Relaxed structures: F-43m ZnS(110) on F-43m BN(110)

4 cells of ZnS(110) on 9 of BN(110), with [1-10] along [1-1-4]; the film is strained by +0.9% and +0.9% in the plane and −0.5% along its normal. The learned potential PET-MAD placed the film on the substrate, for up to three pairs of terminations. DFT then relaxed up to 6 Å on each side of the interface, with the rest of the substrate held and the rest of the film rigid, and the same atoms of each slab alone.

The strained slab of F-43m ZnS(110) alone (40 S and 40 Zn atoms), relaxed in r2SCAN+rVV10:
80
Lattice="2.5531 7.2211 0 -10.2122 3.6106 0 0 0 30.24" pbc="T T F"
S -3.102 3.433 6.513
S -8.206 5.238 6.513
S -1.824 7.043 6.514
S -6.929 8.849 6.513
Zn -2.755 1.28 7.069
Zn -7.859 3.084 7.068
Zn -1.478 4.89 7.069
Zn -6.584 6.696 7.068
Zn -4.304 3.857 8.436
Zn -9.411 5.663 8.436
Zn -3.028 7.468 8.437
Zn -8.134 9.272 8.436
S -1.105 0.694 8.529
S -6.211 2.5 8.529
S 0.172 4.305 8.529
S -4.933 6.11 8.528
Zn -2.402 1.15 10.425
Zn -7.508 2.955 10.425
S -3.036 3.406 10.384
Zn -1.125 4.76 10.425
S -8.142 5.211 10.384
Zn -6.231 6.566 10.425
S -1.759 7.015 10.384
S -6.865 8.821 10.384
S -1.102 0.689 12.288
S -6.208 2.494 12.288
Zn -4.305 3.852 12.289
S 0.175 4.299 12.288
Zn -9.411 5.657 12.289
S -4.931 6.104 12.288
Zn -3.028 7.462 12.289
Zn -8.134 9.268 12.289
Zn -2.39 1.144 14.178
Zn -7.496 2.949 14.178
S -3.017 3.397 14.177
Zn -1.113 4.754 14.178
S -8.123 5.202 14.177
Zn -6.22 6.56 14.178
S -1.74 7.007 14.177
S -6.846 8.812 14.177
S -1.102 0.689 16.066
S -6.208 2.494 16.066
Zn -4.305 3.852 16.067
S 0.175 4.299 16.066
Zn -9.411 5.657 16.067
S -4.931 6.104 16.066
Zn -3.028 7.462 16.067
Zn -8.134 9.268 16.067
Zn -2.39 1.144 17.957
Zn -7.496 2.949 17.957
S -3.017 3.397 17.956
Zn -1.113 4.754 17.957
S -8.123 5.202 17.956
Zn -6.22 6.56 17.957
S -1.74 7.007 17.956
S -6.846 8.812 17.956
Zn -4.31 3.859 19.818
Zn -9.416 5.664 19.818
Zn -3.034 7.47 19.818
Zn -8.14 9.275 19.818
S -1.113 0.698 19.861
S -6.22 2.503 19.861
S 0.163 4.309 19.861
S -4.943 6.114 19.861
S -3.011 3.403 21.716
S -8.117 5.208 21.716
S -1.735 7.013 21.716
S -6.841 8.818 21.716
Zn -2.383 1.149 21.809
Zn -7.489 2.955 21.809
Zn -1.107 4.76 21.809
Zn -6.213 6.565 21.809
Zn 0.447 2.179 23.172
Zn -4.659 3.984 23.172
Zn 1.723 5.79 23.172
Zn -3.383 7.595 23.172
S -1.176 0.721 23.727
S -6.282 2.527 23.727
S 0.101 4.332 23.727
S -5.005 6.137 23.727
